Relaxed crystal structures

AlSi3C3N (P3m1), no spin, relaxed in r2SCAN:
{"group": "P3m1", "cell": {"a": 3.081, "c": 20.185}, "sites": [["Al", "1b", "1/3", "2/3", 0], ["C", "1b", "1/3", "2/3", 0.0979], ["Si", "1c", "2/3", "1/3", 0.1274], ["C", "1c", "2/3", "1/3", 0.2227], ["Si", "1b", "1/3", "2/3", 0.2523], ["C", "1b", "1/3", "2/3", 0.3476], ["Si", "1c", "2/3", "1/3", 0.3772], ["C", "1c", "2/3", "1/3", 0.4725], ["Si", "1b", "1/3", "2/3", 0.5021], ["C", "1b", "1/3", "2/3", 0.5973], ["Si", "1c", "2/3", "1/3", 0.627], ["C", "1c", "2/3", "1/3", 0.7223], ["Si", "1b", "1/3", "2/3", 0.7516], ["N", "1b", "1/3", "2/3", 0.84], ["Al", "1c", "2/3", "1/3", 0.8741], ["N", "1c", "2/3", "1/3", 0.9649]]}

AlBPN (R3m), relaxed in r2SCAN:
{"group": "R3m", "cell": {"a": 3.164, "c": 15.9}, "sites": [["Al", "3a", 0, 0, 0], ["P", "3a", 0, 0, 0.1503], ["B", "3a", 0, 0, 0.5301], ["N", "3a", 0, 0, 0.6308]]}
